Relaxed surfaces of MgAl2Te4 (R-3m)

Miller indices refer to the conventional cell with roughly a = 4.2 Å, c = 42.2 Å. A slab's termination, or an adsorbate's site, needn't be the most stable one. Unless it was free, the lattice is the bulk crystal's, which may come from another functional.

A (0001) slab (2 Al, 1 Mg and 4 Te atoms), relaxed in r2SCAN+rVV10:
7
Lattice="4.2179 0 0 -2.1089 3.6528 0 0 0 24.8077" pbc="T T F"
Te 0 0 7.166
Al 2.109 1.218 8.342
Te 2.109 1.218 10.858
Mg 0 0 12.404
Te 0 2.435 13.95
Al 0 2.435 16.466
Te 0 0 17.641
